Relaxed structures from a DFT study of tBuOH adsorbed on TiN(111), with a full layer of NH in the places of the next N

They can include metastable forms and reference structures, such as a clean host or a free molecule. Learned potentials proposed many of the starting structures, and made any amorphous part.

A slab (C4H22N48O13Ti48), relaxed in r2SCAN+rVV10 with the first 48 atoms held:
135
Lattice="10.3475 0 0 -5.1737 8.9612 0 0 0 31" pbc="T T F"
O 1.725 0 5
O 6.898 0 5
O -0.862 1.494 5
O 4.311 1.494 5
O 1.725 2.987 5
O 6.898 2.987 5
O -0.862 4.481 5
O 4.311 4.481 5
O -3.449 5.974 5
O 1.725 5.974 5
O -0.862 7.468 5
O 4.311 7.468 5
Ti 3.449 0 5.95
Ti 8.623 0 5.95
Ti 0.862 1.494 5.95
Ti 6.036 1.494 5.95
Ti -1.725 2.987 5.95
Ti 3.449 2.987 5.95
Ti 0.862 4.481 5.95
Ti 6.036 4.481 5.95
Ti -1.725 5.974 5.95
Ti 3.449 5.974 5.95
Ti -4.311 7.468 5.95
Ti 0.862 7.468 5.95
N 0 0 7.17
N 5.174 0 7.17
N 2.587 1.494 7.17
N 7.761 1.494 7.17
N 0 2.987 7.17
N 5.174 2.987 7.17
N -2.587 4.481 7.17
N 2.587 4.481 7.17
N 0 5.974 7.17
N 5.174 5.974 7.17
N -2.587 7.468 7.17
N 2.587 7.468 7.17
Ti 1.725 0 8.389
Ti 6.898 0 8.389
Ti -0.862 1.494 8.389
Ti 4.311 1.494 8.389
Ti 1.725 2.987 8.389
Ti 6.898 2.987 8.389
Ti -0.862 4.481 8.389
Ti 4.311 4.481 8.389
Ti -3.449 5.974 8.389
Ti 1.725 5.974 8.389
Ti -0.862 7.468 8.389
Ti 4.311 7.468 8.389
N 3.45 0 9.611
N 8.623 0 9.61
N 0.863 1.493 9.611
N 6.036 1.494 9.611
N -1.724 2.988 9.609
N 3.449 2.988 9.61
N 0.862 4.482 9.611
N 6.036 4.482 9.609
N -1.724 5.975 9.611
N 3.449 5.975 9.611
N -4.311 7.468 9.611
N 0.862 7.468 9.611
Ti 0.001 0 10.834
Ti 5.174 0.001 10.839
Ti 2.588 1.497 10.836
Ti 7.765 1.495 10.832
Ti 0 2.988 10.831
Ti 5.173 2.992 10.832
Ti 2.587 4.481 10.834
Ti 7.758 4.477 10.832
Ti 0.001 5.978 10.839
Ti 5.174 5.975 10.832
Ti -2.584 7.471 10.84
Ti 2.589 7.471 10.836
N 6.899 2.989 12.047
N -0.862 4.48 12.048
N -3.45 5.974 12.048
N 1.726 0.002 12.053
N -0.863 1.494 12.051
N 4.308 1.495 12.05
N 1.725 2.987 12.051
N 4.311 4.481 12.051
N 1.725 5.976 12.053
N -0.86 7.472 12.061
N 4.311 7.468 12.052
N 1.727 8.959 12.05
Ti 8.619 0.006 13.29
Ti 0.863 1.494 13.282
Ti 6.044 1.507 13.254
Ti -1.721 2.995 13.283
Ti 3.457 2.987 13.29
Ti 0.867 4.478 13.281
Ti 6.041 4.488 13.283
Ti -1.723 5.978 13.28
Ti 3.449 5.976 13.282
Ti 0.862 7.465 13.301
Ti 6.032 7.471 13.281
Ti -1.727 8.96 13.301
N 10.345 0.001 14.356
N 2.587 1.494 14.361
N 7.755 1.495 14.355
N 0 2.987 14.355
N 5.178 2.982 14.355
N -2.586 4.482 14.355
N 2.588 4.479 14.356
N 0.001 5.963 14.352
N 5.174 5.974 14.355
N -2.597 7.464 14.352
N 2.586 7.469 14.361
N -0.003 8.956 14.363
H 5.332 0.27 15.324
H 2.554 1.486 15.374
H 7.773 1.526 15.369
H -0.005 2.984 15.37
H 5.196 3.014 15.369
H -2.572 4.507 15.37
H 2.576 4.472 15.37
H -0.018 5.899 15.365
H 5.173 5.968 15.37
H -2.639 7.413 15.365
H 2.594 7.438 15.375
H 5.172 8.948 15.37
H -0.718 7.711 16.047
H 4.306 1.102 16.869
O -0.934 7.337 16.919
H 1.367 8.798 16.897
C 4.05 0.621 17.818
C 1.069 8.344 17.846
H 2.965 0.505 17.856
H 1.529 7.355 17.907
C -0.451 8.216 17.944
H 4.359 1.287 18.627
H 6.637 0.002 18.655
H -0.388 6.56 19.32
H -1.928 7.43 19.3
C -0.845 7.548 19.252
H -0.519 8.145 20.105

A slab (C4H22N48O13Ti48), relaxed in r2SCAN+rVV10 with the first 48 atoms held:
135
Lattice="10.3475 0 0 -5.1737 8.9612 0 0 0 31" pbc="T T F"
O 1.725 0 5
O 6.898 0 5
O -0.862 1.494 5
O 4.311 1.494 5
O 1.725 2.987 5
O 6.898 2.987 5
O -0.862 4.481 5
O 4.311 4.481 5
O -3.449 5.974 5
O 1.725 5.974 5
O -0.862 7.468 5
O 4.311 7.468 5
Ti 3.449 0 5.95
Ti 8.623 0 5.95
Ti 0.862 1.494 5.95
Ti 6.036 1.494 5.95
Ti -1.725 2.987 5.95
Ti 3.449 2.987 5.95
Ti 0.862 4.481 5.95
Ti 6.036 4.481 5.95
Ti -1.725 5.974 5.95
Ti 3.449 5.974 5.95
Ti -4.311 7.468 5.95
Ti 0.862 7.468 5.95
N 0 0 7.17
N 5.174 0 7.17
N 2.587 1.494 7.17
N 7.761 1.494 7.17
N 0 2.987 7.17
N 5.174 2.987 7.17
N -2.587 4.481 7.17
N 2.587 4.481 7.17
N 0 5.974 7.17
N 5.174 5.974 7.17
N -2.587 7.468 7.17
N 2.587 7.468 7.17
Ti 1.725 0 8.389
Ti 6.898 0 8.389
Ti -0.862 1.494 8.389
Ti 4.311 1.494 8.389
Ti 1.725 2.987 8.389
Ti 6.898 2.987 8.389
Ti -0.862 4.481 8.389
Ti 4.311 4.481 8.389
Ti -3.449 5.974 8.389
Ti 1.725 5.974 8.389
Ti -0.862 7.468 8.389
Ti 4.311 7.468 8.389
N 3.448 0.001 9.611
N 8.624 0 9.611
N 0.863 1.493 9.612
N 6.036 1.495 9.61
N -1.724 2.987 9.61
N 3.449 2.988 9.611
N 0.862 4.48 9.61
N 6.035 4.482 9.611
N -1.725 5.974 9.61
N 3.45 5.975 9.612
N -4.312 7.468 9.612
N 0.862 7.468 9.608
Ti 0.001 0 10.841
Ti 5.178 0.002 10.83
Ti 2.588 1.494 10.838
Ti 7.763 1.496 10.834
Ti -0.001 2.989 10.834
Ti 5.173 2.988 10.835
Ti -2.587 4.48 10.834
Ti 2.586 4.481 10.835
Ti 0.005 5.975 10.829
Ti 5.175 5.976 10.84
Ti -2.589 7.47 10.837
Ti 2.583 7.47 10.832
N -0.86 4.48 12.047
N -0.859 7.47 12.042
N 6.898 0 12.05
N -0.862 1.494 12.052
N 4.312 1.495 12.05
N 1.724 2.989 12.053
N 6.898 2.988 12.052
N 4.312 4.48 12.052
N 1.723 5.975 12.051
N 6.895 5.976 12.055
N 4.315 7.468 12.054
N -3.451 8.96 12.059
Ti 3.45 0.009 13.278
Ti 8.621 0 13.279
Ti 0.866 1.499 13.288
Ti 6.035 1.497 13.28
Ti -1.723 2.984 13.283
Ti 3.452 3 13.286
Ti 0.86 4.487 13.289
Ti 6.042 4.485 13.29
Ti -1.722 5.971 13.262
Ti 3.449 5.981 13.275
Ti -4.296 7.473 13.319
Ti 0.858 7.467 13.285
N -2.577 7.467 14.349
N 10.343 0.002 14.36
N 2.59 1.499 14.354
N 7.76 1.492 14.355
N -0.002 2.988 14.36
N 5.174 2.988 14.358
N -2.583 4.48 14.351
N 2.588 4.484 14.356
N -0.006 5.977 14.356
N 5.171 5.974 14.36
N 2.586 7.469 14.354
N -0.004 8.959 14.357
H -2.348 7.406 15.337
H 10.272 0.014 15.372
H 2.595 1.505 15.368
H 7.751 1.485 15.37
H -0.011 2.992 15.374
H 5.175 2.981 15.373
H -2.547 4.479 15.365
H 2.566 4.487 15.37
H 5.091 5.948 15.37
H -0.08 5.998 15.369
H 2.566 7.45 15.368
H -0.001 8.948 15.371
H 6.748 6.143 16.648
H -3.513 8.667 16.603
O -1.38 7.25 17.317
H -0.858 8.051 17.444
C -3.417 6.163 17.724
C -3.311 8.671 17.676
H 2.478 0.585 17.911
H -2.881 5.254 18.003
C -2.595 7.389 18.087
H 5.971 6.176 18.245
H -4.257 8.778 18.213
C -2.25 7.405 19.572
H -1.704 6.5 19.841
H -1.625 8.27 19.811
H -3.153 7.465 20.182

A slab (C4H22N48O13Ti48), relaxed in rev-vdW-DF2 with the first 48 atoms held:
135
Lattice="10.362 0 0 -5.181 8.9737 0 0 0 31.0434" pbc="T T F"
O 1.727 0 5.007
O 6.908 0 5.007
O -0.863 1.496 5.007
O 4.317 1.496 5.007
O 1.727 2.991 5.007
O 6.908 2.991 5.007
O -0.863 4.487 5.007
O 4.317 4.487 5.007
O -3.454 5.982 5.007
O 1.727 5.982 5.007
O -0.863 7.479 5.007
O 4.317 7.479 5.007
Ti 3.454 0 5.958
Ti 8.635 0 5.958
Ti 0.863 1.496 5.958
Ti 6.045 1.496 5.958
Ti -1.727 2.991 5.958
Ti 3.454 2.991 5.958
Ti 0.863 4.487 5.958
Ti 6.045 4.487 5.958
Ti -1.727 5.982 5.958
Ti 3.454 5.982 5.958
Ti -4.317 7.479 5.958
Ti 0.863 7.479 5.958
N 0 0 7.18
N 5.181 0 7.18
N 2.591 1.496 7.18
N 7.772 1.496 7.18
N 0 2.991 7.18
N 5.181 2.991 7.18
N -2.591 4.487 7.18
N 2.591 4.487 7.18
N 0 5.982 7.18
N 5.181 5.982 7.18
N -2.591 7.479 7.18
N 2.591 7.479 7.18
Ti 1.727 0 8.401
Ti 6.908 0 8.401
Ti -0.863 1.496 8.401
Ti 4.317 1.496 8.401
Ti 1.727 2.991 8.401
Ti 6.908 2.991 8.401
Ti -0.863 4.487 8.401
Ti 4.317 4.487 8.401
Ti -3.454 5.982 8.401
Ti 1.727 5.982 8.401
Ti -0.863 7.479 8.401
Ti 4.317 7.479 8.401
N 3.454 0.001 9.626
N 8.635 0.001 9.623
N 0.865 1.496 9.624
N 6.043 1.495 9.625
N -1.727 2.991 9.622
N 3.454 2.991 9.625
N 0.864 4.488 9.622
N 6.045 4.487 9.622
N -1.727 5.984 9.624
N 3.454 5.984 9.623
N -4.317 7.479 9.624
N 0.863 7.48 9.625
Ti 7.774 1.496 10.849
Ti 0 2.997 10.847
Ti 2.589 4.492 10.846
Ti 7.77 4.485 10.846
Ti 5.18 5.979 10.847
Ti 2.592 7.481 10.848
Ti 0.001 0.001 10.851
Ti 5.18 0.002 10.858
Ti 2.592 1.495 10.856
Ti 5.183 2.994 10.851
Ti 0.002 5.983 10.85
Ti -2.589 7.482 10.856
N 1.732 0.001 12.076
N 6.909 0.001 12.068
N -0.865 1.497 12.064
N 4.316 1.491 12.075
N 1.726 2.994 12.062
N 6.908 2.993 12.067
N -0.862 4.486 12.065
N 4.319 4.489 12.065
N 1.727 5.983 12.067
N 6.907 5.981 12.061
N -0.865 7.484 12.074
N 4.315 7.478 12.064
Ti 3.45 0.003 13.346
Ti 8.628 0.003 13.302
Ti 0.856 1.494 13.29
Ti 6.045 1.505 13.299
Ti -1.724 2.994 13.296
Ti 3.464 2.999 13.284
Ti 0.871 4.481 13.302
Ti 6.052 4.499 13.303
Ti -1.717 5.981 13.283
Ti 3.457 5.985 13.296
Ti 0.864 7.475 13.299
Ti 6.037 7.487 13.291
N 5.185 0.001 14.389
N 10.353 0.001 14.375
N 2.586 1.503 14.385
N 7.77 1.498 14.383
N 0.003 2.989 14.383
N 5.182 2.996 14.379
N -2.588 4.494 14.382
N 2.593 4.482 14.382
N 0.001 5.979 14.379
N 5.184 5.987 14.383
N -2.597 7.472 14.385
N 2.589 7.478 14.383
H 7.781 1.493 15.407
H 2.523 1.717 15.383
H -0.004 2.955 15.406
H 5.181 3.014 15.403
H -2.58 4.468 15.406
H 2.599 4.491 15.406
H 0 5.944 15.402
H 5.177 6.007 15.407
H -2.654 7.23 15.377
H 2.6 7.467 15.407
H 0.08 8.968 15.409
H 5.164 8.967 15.4
H -3.072 8.951 16.135
H 4.13 1.253 16.889
H -1.053 7.68 16.863
O -3.464 8.959 17.035
C -1.551 7.683 17.846
C 3.637 1.228 17.875
H -2.183 6.784 17.917
H 3.012 2.129 17.972
C -2.407 8.943 18.018
H 4.42 1.263 18.648
H -0.773 7.623 18.622
H -3.762 8.038 19.443
C -3.124 8.929 19.364
H 1.42 0.846 19.463
H -2.401 8.92 20.192

A slab (C4H22N48O13Ti48), relaxed in vdW-DF2 with the first 48 atoms held:
135
Lattice="10.6041 0 0 -5.3021 9.1834 0 0 0 31.7688" pbc="T T F"
O 1.768 0 5.124
O 7.069 0 5.124
O -0.883 1.531 5.124
O 4.418 1.531 5.124
O 1.768 3.061 5.124
O 7.069 3.061 5.124
O -0.883 4.592 5.124
O 4.418 4.592 5.124
O -3.535 6.122 5.124
O 1.768 6.122 5.124
O -0.883 7.653 5.124
O 4.418 7.653 5.124
Ti 3.534 0 6.098
Ti 8.837 0 6.098
Ti 0.883 1.531 6.098
Ti 6.186 1.531 6.098
Ti -1.768 3.061 6.098
Ti 3.534 3.061 6.098
Ti 0.883 4.592 6.098
Ti 6.186 4.592 6.098
Ti -1.768 6.122 6.098
Ti 3.534 6.122 6.098
Ti -4.418 7.653 6.098
Ti 0.883 7.653 6.098
N 0 0 7.348
N 5.302 0 7.348
N 2.651 1.531 7.348
N 7.953 1.531 7.348
N 0 3.061 7.348
N 5.302 3.061 7.348
N -2.651 4.592 7.348
N 2.651 4.592 7.348
N 0 6.122 7.348
N 5.302 6.122 7.348
N -2.651 7.653 7.348
N 2.651 7.653 7.348
Ti 1.768 0 8.597
Ti 7.069 0 8.597
Ti -0.883 1.531 8.597
Ti 4.418 1.531 8.597
Ti 1.768 3.061 8.597
Ti 7.069 3.061 8.597
Ti -0.883 4.592 8.597
Ti 4.418 4.592 8.597
Ti -3.535 6.122 8.597
Ti 1.768 6.122 8.597
Ti -0.883 7.653 8.597
Ti 4.418 7.653 8.597
N 3.535 0.001 9.849
N 8.837 0.001 9.847
N 0.885 1.53 9.848
N 6.185 1.53 9.849
N -1.767 3.061 9.847
N 3.535 3.061 9.848
N 0.884 4.592 9.846
N 6.186 4.592 9.846
N -1.767 6.123 9.848
N 3.535 6.123 9.847
N -4.418 7.654 9.848
N 0.884 7.654 9.849
Ti 0 0.001 11.104
Ti 5.301 0.002 11.11
Ti 2.653 1.529 11.108
Ti 7.957 1.53 11.102
Ti 0.001 3.068 11.1
Ti 5.305 3.065 11.103
Ti 2.649 4.597 11.098
Ti 7.951 4.589 11.098
Ti 0.002 6.122 11.102
Ti 5.302 6.118 11.1
Ti -2.649 7.657 11.108
Ti 2.654 7.657 11.101
N 7.072 0 12.346
N -0.884 1.531 12.345
N 1.766 3.064 12.341
N 7.07 3.062 12.346
N -0.882 4.591 12.344
N 4.42 4.594 12.344
N 1.768 6.122 12.346
N 7.068 6.12 12.341
N 4.418 7.653 12.344
N 1.771 0 12.354
N 4.418 1.528 12.351
N -0.884 7.657 12.351
Ti 8.831 0.003 13.622
Ti 0.878 1.529 13.607
Ti 6.186 1.539 13.612
Ti -1.764 3.064 13.612
Ti 3.545 3.068 13.598
Ti 0.892 4.587 13.621
Ti 6.195 4.603 13.621
Ti -1.757 6.122 13.597
Ti 3.539 6.125 13.612
Ti 0.884 7.65 13.612
Ti -4.423 7.661 13.608
Ti 3.533 0.004 13.654
N 5.306 0 14.7
N 10.599 0 14.693
N 2.648 1.538 14.696
N 7.953 1.532 14.696
N 0.003 3.06 14.696
N 5.304 3.065 14.692
N -2.648 4.596 14.695
N 2.653 4.588 14.695
N 0.002 6.119 14.692
N 5.305 6.124 14.696
N -2.654 7.646 14.697
N 2.65 7.653 14.696
H 7.958 1.533 15.716
H 2.604 1.704 15.699
H -0.001 3.036 15.715
H 5.301 3.077 15.712
H -2.641 4.585 15.714
H 2.66 4.59 15.714
H -0.001 6.098 15.711
H 5.301 6.139 15.716
H -2.695 7.469 15.698
H 2.656 7.642 15.716
H 0.067 9.179 15.716
H 5.289 9.18 15.713
H -3.103 9.176 16.665
H 4.285 1.281 17.277
H -1.02 7.89 17.283
O -3.438 9.182 17.579
C 3.858 1.269 18.284
C -1.449 7.908 18.289
H 3.24 2.162 18.406
H -2.071 7.018 18.414
C -2.294 9.182 18.507
H 4.682 1.317 19.001
H -0.626 7.859 19.007
C 2.371 0.003 19.905
H 1.747 0.889 20.032
H -3.558 8.302 20.037
H 3.142 0.004 20.679
